Relaxed structures: amorphous As39Si17Sb11Se33

A learned potential made each cell by melting and quenching, and DFT then relaxed it at 0 K.

A cell of the glass, with its volume free (39 As, 11 Sb, 33 Se and 17 Si atoms), relaxed in r2SCAN+rVV10:
100
Lattice="14.322 0 0 0 14.322 0 0 0 14.322" pbc="T T T"
Si 6.359 9.107 0.001
Se 11.404 0.349 0.431
Se 8.319 3.567 0.682
Sb 13.641 11.879 0.844
Se 5.166 7.355 0.875
Se 11.045 9.432 0.884
As 3.332 12.652 0.858
As 4.171 2.302 1.587
Se 11.92 3.962 1.692
Se 0.125 9.575 1.768
Se 1.263 13.289 1.893
Se 1.844 6.187 2.032
Se 6.954 10.077 2.028
Si 9.854 3.266 2.34
As 12.299 0.663 2.63
As 1.878 2.541 2.562
As 5.127 4.262 2.823
Si 5.465 8.517 2.84
Sb 10.309 10.987 2.846
As 12.485 12.574 3.181
Si 2.819 4.57 3.33
As 10.004 1.12 3.4
Se 11.541 7.138 3.658
Se 3.846 9.872 3.699
Se 6.274 1.226 4.033
As 8.753 4.38 4.102
Sb 0.044 10.244 4.293
As 6.211 6.819 4.388
Sb 2.534 1.082 4.681
Se 8.371 12.948 4.87
As 5.74 3.339 5.019
Sb 11.606 9.387 4.951
Si 10.479 5.678 5.056
Si 9.997 2.661 5.243
Se 0.927 7.937 5.165
As 0.069 1.739 5.516
Si 2.969 8.888 5.614
Se 11.858 3.958 5.742
As 2.497 5.004 5.661
Si 7.359 0.423 5.868
As 4.24 6.804 5.873
Sb 7.952 8.368 5.867
As 13.031 14.02 5.851
As 3.645 2.906 6.326
Sb 6.759 11.53 6.397
Se 9.494 6.525 6.918
As 8.543 2.119 7.054
As 0.254 12.586 7.09
Se 3.199 10.251 7.281
As 5.785 13.851 7.414
As 0.814 1.958 7.873
Si 5.342 6.632 8.002
As 2.007 14.159 7.964
Se 6.708 8.429 8.115
Se 8.695 11.222 8.102
Se 6.194 4.562 8.264
As 13.028 6.228 8.325
As 9.452 0.36 8.533
Sb 12.715 0.884 8.452
Se 13.871 9.42 8.939
As 12.235 3.993 9.036
As 13.393 12.785 9.313
As 7.122 14.24 9.427
As 0.78 5.491 9.543
As 9.912 4.15 9.741
Se 4.088 6.838 9.845
Si 12.493 7.871 9.969
Se 10.354 8.686 9.986
As 7.419 11.822 10.036
As 1.006 14.006 10.246
Sb 1.77 9.296 10.31
Si 9.982 1.833 10.361
Se 3.441 3.224 10.415
Si 5.167 4.803 10.366
As 13.811 3.86 10.919
Se 12.06 1.229 11.094
As 2.634 12.421 11.237
Si 0.897 7.063 11.329
Sb 9.668 12.52 11.341
As 11.102 10.259 11.664
Se 6.53 4.94 12.024
As 10.083 5.196 11.963
Se 8.611 1.573 12.152
As 13.126 7.572 12.24
As 1.124 10.895 12.407
Si 3.664 2.383 12.528
As 12.507 5.205 12.533
Se 5.107 0.595 12.631
Se 2.558 6.69 12.838
Se 5.134 10.416 12.926
Se 8.088 8.333 13.048
Si 3.119 13.837 13.104
Se 1.709 1.337 13.194
Si 9.758 3.207 13.275
Si 9.606 9.987 13.511
Se 8.776 12.101 13.776
As 11.997 2.61 13.987
As 4.191 4.042 14.142
As 1.818 4.882 14.283
Sb 2.882 10.134 14.317

A cell of the glass, with its volume free (39 As, 11 Sb, 33 Se and 17 Si atoms), relaxed in r2SCAN+rVV10:
100
Lattice="14.221 0 0 0 14.221 0 0 0 14.221" pbc="T T T"
Se 3.451 0.583 0.434
As 12.117 4.428 0.547
Se 7.097 6.467 0.555
Se 3.964 4.083 0.724
Si 5.509 8.094 0.799
Se 3.261 7.554 0.878
Se 6.997 1.883 1.29
As 13.018 6.608 1.346
As 1.609 10.383 1.38
As 14.158 12.147 1.742
As 13.826 0.892 1.784
As 10.207 4.819 2.237
As 13.469 3.303 2.289
As 11.557 0.157 2.518
Sb 11.753 11.636 2.718
Sb 6.618 5.249 2.811
Sb 8.425 8.748 2.795
As 5.77 9.328 2.783
Se 3.033 11.709 2.895
Se 8.081 12.999 2.865
As 11.212 6.979 3.024
As 0.439 5.87 3.083
Si 6.852 0.706 3.227
Se 4.68 0.303 3.796
Si 1.063 12.596 3.766
As 11.501 3.59 3.967
Se 0.705 8.179 4.025
As 0.602 0.723 4.111
As 5.432 7.268 4.146
As 12.645 5.688 4.643
As 7.874 6.809 4.566
Se 7.711 2.136 4.786
As 12.505 0.343 4.895
Se 9.293 10.1 4.931
Si 8.093 11.986 4.939
As 12.243 12.08 5.342
Se 2.275 5.176 5.407
As 0.286 11.274 5.652
Se 6.012 11.419 5.653
Si 5.311 13.591 5.8
Si 1.649 7.351 5.949
Si 7.262 0.607 6.452
Se 3.427 8.715 6.497
Se 9.074 13.39 6.474
Se 9.87 4.165 6.786
Se 3.645 2.253 6.888
Se 3.492 13.031 7.08
As 0.081 0.414 7.256
Si 3.074 4.397 7.453
Se 10.646 7.724 7.512
Sb 13.782 4.858 7.717
Se 5.057 5.47 7.831
As 0.167 7.495 7.781
Si 2.388 0.651 7.968
As 14.041 12.333 7.975
Si 3.942 7.423 8.332
Se 7.062 1.632 8.44
Si 10.348 5.672 8.415
Sb 9.624 2.323 8.736
As 12.968 1.419 9.067
As 1.72 4.514 9.361
As 9.836 9.041 9.402
As 1.886 6.973 9.514
As 8.309 5.698 9.567
Se 5.463 8.652 9.593
Se 12.089 4.923 9.727
Se 2.439 10.401 9.676
Sb 8.178 12.541 9.936
Si 1.258 12.345 9.977
As 11.915 13.552 10.018
As 2.488 0.17 10.298
As 11.962 9.807 10.467
Se 8.87 3.721 10.815
As 9.746 0.234 10.858
As 0.516 1.614 10.933
As 8.909 7.484 11.131
As 12.89 7.703 11.4
Sb 5.683 13.162 11.438
Si 4.452 8.326 11.648
Se 4.548 6.049 11.825
As 2.209 9.257 11.828
Se 8.467 10.774 11.839
Si 13.306 14.154 11.88
Se 6.089 1.458 12.044
As 0.139 11.976 12.078
As 10.854 6.744 12.444
Si 10.639 10.414 12.366
Se 1.091 5.518 12.906
Se 5.827 9.389 13.142
Se 12.055 1.352 13.23
As 3.091 2.522 13.309
Sb 2.556 11.509 13.279
Sb 9.806 14.191 13.492
Se 11.426 12.153 13.632
Sb 0.509 3.064 13.741
Si 3.212 5.783 13.678
Sb 13.284 8.756 13.882
Se 6.458 12.691 13.929
As 10.587 8.678 13.981
Si 5.699 0.593 14.114

A cell of the glass, with its volume free (39 As, 11 Sb, 33 Se and 17 Si atoms), relaxed in r2SCAN+rVV10:
100
Lattice="14.2328 0 0 0 14.2328 0 0 0 14.2328" pbc="T T T"
Si 0.231 3.806 0.063
Se 13.544 1.705 0.175
As 5.756 8.114 0.265
Se 11.303 7.821 1.068
As 7.672 9.38 1.12
Se 6.28 2.311 1.229
Se 10.637 11.614 1.213
As 6.774 11.695 1.45
Se 3.134 6.139 1.922
As 8.36 3.287 2.018
As 13.921 4.981 2.088
As 7.873 5.744 2.085
Si 11.529 9.772 2.246
Se 13.81 9.906 2.206
As 11.548 4.164 2.29
Si 10.236 6.203 2.34
Si 4.625 7.797 2.311
Se 3.428 9.798 2.527
Se 1.658 12.809 2.633
Si 5.307 10.939 3.183
Si 10.664 12.195 3.452
Se 2.89 1.617 3.584
Si 14.179 11.659 3.636
Se 12.625 13.322 3.903
As 8.727 13.462 4.085
Sb 0.382 3.403 4.178
Se 5.917 4 4.284
As 5.747 7.317 4.343
Se 10.686 10.06 4.339
Se 4.923 12.91 4.437
Si 2.767 13.67 4.423
Se 9.921 6.716 4.563
As 6.669 9.626 4.658
As 2.429 4.95 4.804
As 9.625 1.375 4.93
Si 4.017 3.184 4.955
Sb 11.176 4.494 4.986
Se 13.479 5.785 5.179
Se 0.503 10.319 5.405
Sb 3.434 8.01 5.584
As 7.524 1.789 6.18
As 8.489 12.284 6.253
As 4.928 10.129 6.409
Se 1.69 13.74 6.469
As 11.244 0.831 6.719
As 10.804 12.649 6.959
Si 2.418 4.446 7.11
Se 3.678 2.551 7.208
Si 1.164 11.581 7.186
Sb 7.723 7.009 7.309
Si 13.451 5.811 7.504
As 7.154 13.904 7.521
Se 8.558 3.297 7.74
As 3.816 6.368 7.718
As 5.94 5.145 7.849
Se 10.421 9.215 7.754
Se 14.006 7.92 8.045
Se 11.326 5.632 8.243
As 6.127 8.935 8.182
Se 0.501 4.098 8.312
Se 2.587 10.352 8.419
Si 9.94 1.659 8.574
Se 13.544 11.706 8.565
Si 11.839 7.822 8.911
As 7.005 10.91 9.405
As 10.493 12.818 9.364
As 8.527 0.021 9.527
Sb 13.207 0.827 9.632
As 4.356 7.911 9.695
Sb 9.577 10.328 9.958
Se 11.277 2.49 10.242
As 7.972 7.34 10.446
Sb 5.781 5.828 10.505
As 2.512 11.899 10.552
Si 0.1 11.818 10.757
Se 0.989 1.933 10.982
Se 11.782 8.099 11.078
Sb 4.984 0.296 11.505
As 0.965 8.438 11.464
Sb 6.527 9.36 11.597
Se 6.385 2.438 11.704
As 12.882 13.464 11.732
As 2.901 9.941 12.124
As 6.9 12.704 12.159
As 13.706 10.187 12.368
Si 0.334 0.577 12.678
Se 13.591 5.254 12.726
Sb 9.116 6.86 12.851
As 2.087 13.226 12.966
As 8.791 9.51 13.146
Se 8.467 14.032 13.388
Sb 3.185 5.922 13.547
Si 7.528 1.873 13.591
As 0.725 7.084 13.585
As 1.44 10.996 13.841
As 5.204 11.838 13.791
Se 2.463 3.464 13.927
Se 9.371 3.134 14.001
As 6.9 5.972 14.095
As 4.126 14.099 14.062

A cell of the glass, with its volume free (39 As, 11 Sb, 33 Se and 17 Si atoms), relaxed in r2SCAN+rVV10:
100
Lattice="14.2454 0 0 0 14.2454 0 0 0 14.2454" pbc="T T T"
Se 10.175 6.945 0.017
Sb 0.043 13.363 0.624
Sb 8.581 3.048 0.81
As 11.769 12.413 0.901
As 8.728 0.358 0.957
As 5.411 0.114 1.441
Se 13.049 9.103 1.393
Se 9.421 10.03 1.423
Sb 0.592 4.437 1.474
Si 10.923 8.283 1.729
As 12.384 5.15 1.783
Se 1.684 6.915 1.792
As 2.999 0.122 1.918
Sb 3.618 10.62 2.026
As 12.469 1.757 2.255
As 6.213 2.247 2.279
Se 6.184 10.977 2.288
Sb 4.116 3.942 2.359
Se 6.812 7.687 2.942
Si 0 7.921 2.997
As 11.901 13.632 3.037
Si 9.753 0.362 3.107
Si 6.141 13.043 3.289
As 10.563 2.626 3.595
As 2.656 12.593 3.623
Sb 2.41 2.032 3.694
As 10.545 7.106 3.775
Sb 3.527 8.345 3.945
As 12.842 6.201 3.972
Sb 7.575 5.496 4.101
As 1.152 9.416 4.559
Se 12.048 10.468 4.615
As 8.053 13.715 4.552
As 5.185 4.485 4.689
Sb 7 1.933 4.836
Si 6.952 8.587 5.055
Se 8.527 10.23 5.142
As 4.58 12.933 5.115
As 4.477 1.161 5.312
Si 10.442 8.989 5.26
As 12.325 2.177 5.37
Se 5.046 9.503 5.846
Se 1.848 4.284 6.035
Se 7.709 6.822 6.344
Se 1.091 0.665 6.529
As 0.406 8.193 6.616
Si 12.876 9.793 6.637
Sb 3.909 5.76 6.654
As 11.171 0.547 6.778
As 12.374 4.199 6.789
Se 13.602 11.872 7.221
Si 2.087 2.414 7.405
Se 11.063 8.612 7.439
As 5.708 3.851 7.539
As 9.327 1.914 7.581
As 4.364 1.8 7.713
As 10.273 4.098 8.145
As 1.894 9.162 8.383
As 12.759 0.54 8.665
As 13.279 2.926 8.692
Si 0.529 11.07 8.985
Se 9.435 12.895 9.231
Se 7.287 10.007 9.295
Se 5.613 13.221 9.334
Se 1.291 3.107 9.465
As 9.046 0.966 9.85
As 6.623 3.587 9.809
Se 1.529 12.933 9.847
Se 8.795 6.841 10.024
Se 4.995 7.045 9.994
Si 7.48 12.156 10.089
Se 13.567 6.426 10.173
Si 0.518 8.367 10.207
As 11.57 3.653 10.326
Se 13.232 10.082 10.333
As 11.341 1.232 10.643
Si 6.813 5.813 10.617
As 4.355 3.235 10.757
Si 8.258 8.861 10.982
As 3.475 5.575 11.145
Si 5.067 12.618 11.484
Se 3.937 10.624 11.629
Se 10.09 9.873 11.881
Si 2.271 12.178 11.885
Se 1.667 8.192 12.187
Se 7.176 12.476 12.349
Se 3.553 13.99 12.509
As 7.097 2.975 12.804
Sb 13.836 6.672 12.814
Se 6.975 8.691 12.906
As 6.975 5.5 12.969
Se 0.8 4.397 13.117
As 4.651 3.052 13.23
Se 13.902 1.117 13.26
Se 0.697 11.393 13.301
Se 10.803 3.416 13.387
As 4.537 5.57 13.425
Si 9.118 8.9 13.726
As 10.516 13.932 13.673
Si 11.82 1.56 14.193

A cell of the glass, with its volume free (39 As, 11 Sb, 33 Se and 17 Si atoms), relaxed in r2SCAN+rVV10:
100
Lattice="14.0348 0 0 0 14.0348 0 0 0 14.0348" pbc="T T T"
Si 7.277 6.4 0.004
As 3.471 5.447 0.127
As 1.031 6.002 0.225
As 13.937 8.356 0.699
Se 12.267 11.552 0.749
Si 3.155 1.645 1.124
Se 7.654 2.318 1.099
Si 9.923 2.667 1.091
Sb 14.002 3.733 1.21
Se 11.278 0.832 1.414
As 3.795 12.15 1.783
Si 5.99 8.293 1.892
Sb 6.017 13.601 1.859
As 3.996 3.732 1.976
Se 6.847 6.16 2.206
Se 10.327 4.502 2.393
As 7.28 10.242 2.421
Se 10.65 8.652 2.535
As 2.148 13.893 2.507
Se 4.055 8.512 2.905
Se 0.256 9.291 2.926
Sb 1.805 3.582 3.45
Sb 1.52 6.526 3.591
Si 11.553 0.782 3.719
As 4.925 1.333 3.709
Si 8.951 9.389 3.888
Si 12.382 8.385 4.034
Se 12.509 12.763 4.031
Se 13.012 6.162 4.143
As 3.765 11.469 4.144
Si 10.636 3.409 4.384
Si 6.068 10.865 4.366
Se 12.753 2.553 4.509
Se 9.507 1.411 4.587
As 3.279 13.946 4.738
Se 7.323 3.946 4.948
As 7.872 7.562 4.966
Se 7.425 12.59 5.055
As 9.433 11.124 5.53
Si 5.613 2.537 5.616
Se 2.393 7.284 5.948
Se 10.465 4.993 6.041
As 6.111 9.045 5.954
Se 11.833 9.26 5.988
Se 1.027 11.175 6.087
Si 13.442 12.772 6.157
As 4.274 4.415 6.272
Se 0.348 0.706 6.809
As 1.999 3.592 6.857
As 8.451 4.025 7.069
As 9.139 7.694 7.07
As 7.987 9.943 7.22
As 1.135 5.883 7.448
Se 6.008 1.586 7.649
Se 4.938 11.878 7.74
Se 11.94 12.486 7.828
As 7.469 6.119 8.035
Sb 3.526 9.63 8.402
Se 8.499 13.446 8.42
Si 12.846 0.473 8.512
Sb 12.707 4.111 8.493
As 1.077 10.77 8.495
As 5.067 3.652 8.559
Se 11.133 1.961 8.739
Si 7.023 11.735 8.693
As 2.855 2.621 8.997
Sb 2.224 13.064 9.326
As 2.5 6.353 9.457
Sb 10.972 8.752 9.506
As 8.538 5.746 10.22
Sb 11.22 5.941 10.157
As 0.254 0.643 10.354
Si 2.039 4.256 10.513
As 8.429 8.24 10.481
As 0.772 7.677 10.648
Se 6.943 11.562 10.948
As 13.827 3.803 10.975
As 4.063 9.859 11.008
Sb 8.593 13.655 11.024
Se 7.023 1.802 11.116
Se 11.551 12.275 11.1
As 2.988 12.002 11.689
As 12.606 0.192 12.074
As 13.549 6.047 12.114
As 2.709 8.086 12.142
As 11.874 8.825 12.083
As 0.8 10.981 12.123
As 3.209 3.644 12.525
Si 9.583 8.465 12.54
Se 6.443 4.783 12.647
Si 7.822 2.937 12.916
Se 10.124 3.099 12.871
Si 11.206 10.916 12.904
As 1.456 2.223 13.57
Se 6.116 8.292 13.566
Se 9.061 10.474 13.558
Se 9.54 6.579 13.784
Sb 0.195 12.951 13.79
Se 4.843 0.765 13.877
As 1.88 9.634 13.905

A cell of the glass, with its volume free (39 As, 11 Sb, 33 Se and 17 Si atoms), relaxed in r2SCAN+rVV10:
100
Lattice="14.2627 0 0 0 14.2627 0 0 0 14.2627" pbc="T T T"
As 12.852 7.251 0.067
As 5.063 13.527 0.08
Se 0.128 13.869 0.149
Si 12.505 9.616 0.167
Sb 5.951 1.798 0.293
Si 7.106 12.296 0.263
As 6.938 5.376 0.427
As 10.366 4.661 0.667
Se 10.383 10.098 0.849
As 10.96 13.43 0.993
As 11.063 1.625 1.228
Si 10.242 7.899 1.525
Se 14.106 10.337 1.648
Sb 4.468 5.104 1.679
As 8.608 13.428 1.763
Se 3.084 2.294 1.975
As 6.21 10.857 1.964
Se 4.755 7.791 2.161
As 8.461 5.092 2.283
Se 12.261 7.234 2.449
Si 13.945 13.962 2.427
Sb 13.4 2.248 2.477
As 4.998 12.951 2.525
As 2.876 11.626 2.753
As 8.384 7.513 2.887
As 8.391 11.326 3.083
As 11.978 12.746 3.151
Si 9.951 1.693 3.327
As 1.738 13.669 3.655
Se 7.713 1.958 3.761
Se 1.516 7.004 3.791
Si 3.733 2.759 4.046
Se 5.223 4.483 4.158
As 10.772 3.663 4.345
Sb 3.9 7.837 4.573
As 11.013 0.111 4.778
As 4.001 10.692 4.793
As 12.56 2.06 5.038
Sb 9.935 7.097 5.011
Se 7.671 12.46 5.077
Se 4.466 0.876 5.234
Se 2.038 3.396 5.505
As 0.455 12.61 5.477
Si 0.509 7.203 5.803
Se 10.183 9.629 5.769
Sb 8.629 3.251 5.92
Se 13.325 5.39 5.917
Se 13.493 9.091 5.988
Se 7.974 5.813 6.178
Si 8.283 10.721 6.365
As 2.296 11.262 6.495
Si 2.707 1.49 6.569
As 0.572 0.417 6.746
Se 6.759 9.079 6.825
Si 0.945 9.538 7.396
Se 2.072 7.545 7.455
As 6.752 1.294 7.645
Si 12.751 4.989 8.08
As 5.265 3.252 8.217
Se 10.625 4.214 8.446
Se 8.55 11.765 8.399
As 13.004 11.969 8.519
As 4.988 14.019 8.629
Se 11.35 0.61 8.674
Si 0.636 13.387 8.688
As 3.422 1.696 8.812
Se 13.925 3.085 8.871
Si 7.463 9.818 8.923
As 2.534 11.962 8.936
As 0.518 10.475 9.536
Se 2.621 5.023 9.745
Se 13.343 6.5 9.665
As 5.302 10.168 9.688
Si 11.643 2.583 9.789
Se 9.005 8.501 9.93
Sb 7.923 1.681 10.079
Si 0.445 4.745 10.299
As 12.298 13.47 10.446
As 6.091 3.601 10.587
Se 0.288 0.126 10.719
As 5.056 7.871 10.676
As 6.078 14.144 10.88
Sb 7.534 7.134 11.554
Se 1.644 7.996 11.687
As 5.403 11.418 11.836
Se 11.626 2.706 11.931
Si 2.378 5.831 11.908
Sb 4.568 1.858 12
Se 0.575 4.458 12.523
As 7.78 11.137 12.535
Se 13.032 10.848 12.588
As 5.019 9.108 12.791
Sb 8.632 3.892 13.02
Se 4.263 5.707 13.015
Se 2.446 11.261 13.344
Se 8.343 1.347 13.503
As 7.32 8.892 13.647
As 10.46 6.8 13.704
Sb 2.634 8.706 14.013
Si 0.342 11.621 14.083
